Relaxed surfaces of OHfZr (P3m1)

Miller indices refer to the conventional cell with roughly a = 3.2 Å, c = 5.2 Å. A slab's termination, or an adsorbate's site, needn't be the most stable one. Unless it was free, the lattice is the bulk crystal's, which may come from another functional.

A (0001) slab (6 Hf, 6 O and 6 Zr atoms), relaxed in r2SCAN with the first 8 atoms held:
18
Lattice="3.2378 0 0 0 5.6081 0 0 0 30.5488" pbc="T T F"
O 0 0 12.683
O 1.619 2.804 12.683
Hf 0 1.869 14.015
Hf 1.619 4.673 14.015
Zr 1.619 0.935 16.466
Zr 0 3.739 16.466
O 0 0 17.866
O 1.619 2.804 17.866
O 0 0.084 7.824
Hf 1.619 4.737 8.68
Hf 0 1.845 8.87
Zr 1.619 0.918 11.28
Zr 0 3.741 11.26
Hf 0 1.886 19.209
Hf 1.619 4.677 19.228
Zr 1.619 0.973 21.606
Zr 0 3.676 21.782
O 1.619 2.734 22.681

A (0001) slab (3 Hf, 3 O and 3 Zr atoms), relaxed in r2SCAN with the first 3 atoms held:
9
Lattice="3.2378 0 0 -1.6189 2.804 0 0 0 29.1485" pbc="T T F"
O 0 0 12.683
Hf 0 1.869 14.015
Zr 1.619 0.935 16.466
O 0 0 7.817
Hf 0 1.869 8.694
Zr 1.619 0.935 11.302
O 0 0 17.888
Hf 0 1.869 19.231
Zr 1.619 0.935 21.641

A (01-12) slab (8 Hf, 8 O and 8 Zr atoms), relaxed in r2SCAN with the first 9 atoms held:
24
Lattice="3.2378 0 0 0 7.6363 0 0 0 29.8313" pbc="T T F"
Hf 1.619 5.713 12.471
O 0 4.122 12.815
Zr 1.619 2.485 13.21
Hf 0 0.136 14.374
O 1.619 6.181 14.719
Zr 0 4.545 15.113
Hf 1.619 2.195 16.278
O 0 0.604 16.622
Zr 1.619 6.604 17.016
Zr 0 3.828 7.588
Hf 1.619 1.558 8.798
O 0 7.627 8.997
Zr 1.619 6.009 9.328
Hf 0 3.707 10.576
O 1.619 2.075 10.923
Zr 0 0.403 11.304
Hf 0 4.26 18.223
O 1.619 2.612 18.458
Zr 0 0.999 18.9
Hf 1.619 6.287 20.155
Zr 1.619 3.203 20.632
O 0 4.834 20.563
Hf 0 0.738 21.881
O 1.619 7.209 22.168

A (01-11) slab (6 Hf, 6 O and 6 Zr atoms), relaxed in r2SCAN with the first 6 atoms held:
18
Lattice="3.2378 0 0 -1.6189 5.8928 0 0 0 27.675" pbc="T T F"
Zr 1.619 0.997 12.433
O 0 2.673 12.588
Hf 1.619 4.29 12.776
Zr 0 2.331 14.899
O 1.619 4.008 15.054
Hf 0 5.624 15.243
O 1.618 5.856 7.492
Zr -0.001 4.223 7.569
Hf 1.618 1.493 7.95
Zr 1.618 5.581 9.948
O 1.618 1.35 10.15
Hf -0.002 2.967 10.327
Zr 1.619 3.666 17.348
O 0 5.328 17.48
Hf 0 1.028 17.72
Zr 0 5.18 19.745
Hf 1.619 2.428 20.081
O 0 0.978 20.204

A (01-13) slab (10 Hf, 10 O and 10 Zr atoms), relaxed in r2SCAN with the first 15 atoms held:
30
Lattice="3.2378 0 0 -1.6189 9.8806 0 0 0 30.4777" pbc="T T F"
Zr 0 0.86 11.913
Hf 1.619 6.272 12.037
O 0 4.777 12.682
Zr 1.619 3.247 13.384
Hf 0 8.659 13.508
O 1.619 7.165 14.152
Zr 0 5.634 14.854
Hf 0 1.166 14.979
O 0 9.552 15.623
Zr 1.619 8.022 16.325
Hf 1.619 3.553 16.45
O 0 2.059 17.094
Zr 1.619 0.528 17.796
Hf 0 5.941 17.921
O 1.619 4.446 18.565
Zr 0 3.549 7.635
Zr 1.619 5.858 8.955
Hf 1.619 1.508 9.206
O 0 0.017 9.745
Zr 0 8.338 10.397
Hf 0 3.916 10.609
O 1.619 2.378 11.202
Zr 0 2.893 19.256
Hf 1.619 8.342 19.446
O 0 6.926 20.105
Zr 1.619 5.411 20.542
Hf 1.619 0.741 20.98
O 1.619 9.401 21.292
Hf 0 3.202 22.216
O 1.619 2.105 22.706

A (0001) slab (4 Hf, 4 O and 4 Zr atoms), relaxed in RPBE with the first 6 atoms held:
12
Lattice="3.2794 0 0 0 5.6802 0 0 0 25.4575" pbc="T T F"
Zr 1.64 0.947 11.324
Zr 0 3.787 11.324
O 0 0 12.729
O 1.64 2.84 12.729
Hf 0 1.893 14.081
Hf 1.64 4.733 14.081
O 0 0.084 7.854
Hf 1.64 4.802 8.743
Hf 0 1.876 8.899
Zr 1.64 0.975 16.499
Zr 0 3.713 16.644
O 1.64 2.766 17.561

A (0001) slab with N added as an adsorbate (8 Hf, 1 N, 8 O and 8 Zr atoms), relaxed in RPBE with the first 18 atoms held:
25
Lattice="3.2794 5.6802 0 -3.2794 5.6802 0 0 0 25.4575" pbc="T T F"
O -1.64 8.446 6.646
O 1.64 8.446 6.646
Zr 0 3.713 7.563
Zr 0 9.393 7.563
Zr -1.64 6.655 7.709
Zr 1.64 6.655 7.709
Hf 0 1.893 10.126
Hf -1.64 4.733 10.126
Hf 1.64 4.733 10.126
Hf 0 7.574 10.126
O 0 0 11.479
O -1.64 2.84 11.479
O 1.64 2.84 11.479
O 0 5.68 11.479
Zr 0 3.787 12.884
Zr -1.64 6.627 12.884
Zr 1.64 6.627 12.884
Zr 0 9.467 12.884
Hf 1.64 4.785 15.416
Hf -0.054 1.883 15.463
Hf 0.054 7.563 15.464
Hf -1.64 4.719 15.652
O 0.042 5.691 16.389
O 3.237 5.691 16.389
N 1.64 8.483 16.35

A (0001) slab with N added as an adsorbate (8 Hf, 1 N, 8 O and 8 Zr atoms), relaxed in RPBE with the first 18 atoms held:
25
Lattice="3.2794 5.6802 0 -3.2794 5.6802 0 0 0 25.4575" pbc="T T F"
O 0 0.084 6.604
O 0 5.765 6.604
Hf -1.64 4.802 7.493
Hf 1.64 4.802 7.493
Hf 0 1.876 7.649
Hf 0 7.556 7.649
Zr 0 3.787 10.074
Zr -1.64 6.627 10.074
Zr 1.64 6.627 10.074
Zr 0 9.467 10.074
O 0 0 11.479
O -1.64 2.84 11.479
O 1.64 2.84 11.479
O 0 5.68 11.479
Hf 0 1.893 12.831
Hf -1.64 4.733 12.831
Hf 1.64 4.733 12.831
Hf 0 7.574 12.831
Zr 0 9.4 15.348
Zr -1.583 6.642 15.388
Zr 1.583 6.642 15.388
Zr 0 3.793 15.571
N 0 5.71 16.281
O -1.603 8.51 16.34
O 1.603 8.509 16.34
